Relaxed structures: Fm-3m Yb(100) on Pnma PtSi(100)

3 cells of Yb(100) on 2 of PtSi(100), with [011] along [010]; the film is strained by +4.5% and −4.7% in the plane and −0.4% along its normal. The learned potential PET-MAD placed the film on the substrate, for up to three pairs of terminations. DFT then relaxed up to 6 Å on each side of the interface, with the rest of the substrate held and the rest of the film rigid, and the same atoms of each slab alone.

The interface (Pt20Si20Yb15), relaxed in r2SCAN+rVV10:
55
Lattice="3.6061 0 0 0 11.8633 0 0 0 40.32" pbc="T T F"
Si 0.893 0.511 7.061
Si 0.893 6.442 7.061
Pt 2.695 1.81 7.876
Pt 2.695 7.742 7.876
Pt 0.895 4.213 7.984
Pt 0.895 10.145 7.984
Si 2.699 5.472 8.825
Si 2.699 11.403 8.825
Si 0.897 2.467 9.657
Si 0.897 8.399 9.657
Pt 2.699 1.109 10.714
Pt 2.699 7.041 10.714
Pt 0.894 4.755 10.802
Pt 0.894 10.687 10.802
Si 2.699 3.408 11.678
Si 2.699 9.34 11.678
Si 0.902 0.491 12.544
Si 0.902 6.422 12.544
Pt 2.705 1.819 13.51
Pt 2.705 7.751 13.51
Pt 0.902 4.113 13.567
Pt 0.902 10.044 13.567
Si 2.705 5.441 14.533
Si 2.705 11.373 14.533
Si 0.899 2.496 15.381
Si 0.899 8.44 15.351
Pt 2.701 7.11 16.231
Pt 2.701 1.187 16.283
Pt 0.899 4.791 16.345
Pt 0.899 10.768 16.335
Si 2.704 9.425 17.297
Si 2.705 3.45 17.437
Si 0.906 0.435 18.248
Si 0.906 6.393 18.163
Pt 2.71 7.725 18.989
Pt 2.709 1.727 19.137
Pt 0.907 4.193 19.198
Pt 0.907 10.003 19.17
Si 2.711 5.58 20.165
Si 2.71 11.001 20.315
Yb 0.907 7.948 21.303
Yb 0.906 0.985 21.396
Yb 0.91 4.266 22.072
Yb 2.711 10.417 23.739
Yb 2.713 6.451 24.135
Yb 2.713 2.286 24.321
Yb 0.91 0.433 26.569
Yb 0.91 4.388 26.569
Yb 0.91 8.342 26.569
Yb 2.711 2.407 29.417
Yb 2.711 6.362 29.417
Yb 2.711 10.316 29.417
Yb 0.911 0.426 32.225
Yb 0.911 4.38 32.225
Yb 0.911 8.335 32.225

The strained slab of Fm-3m Yb(100) alone (Yb15), relaxed in r2SCAN+rVV10:
15
Lattice="3.6061 0 0 0 11.8633 0 0 0 25.6" pbc="T T F"
Yb 0.93 0.568 7.742
Yb 0.93 4.522 7.742
Yb 0.93 8.477 7.742
Yb 2.732 2.545 10.251
Yb 2.732 6.5 10.251
Yb 2.732 10.454 10.251
Yb 0.93 0.569 12.808
Yb 0.93 4.523 12.808
Yb 0.93 8.478 12.808
Yb 2.73 2.542 15.656
Yb 2.73 6.497 15.656
Yb 2.73 10.451 15.656
Yb 0.93 0.561 18.464
Yb 0.93 4.516 18.464
Yb 0.93 8.47 18.464
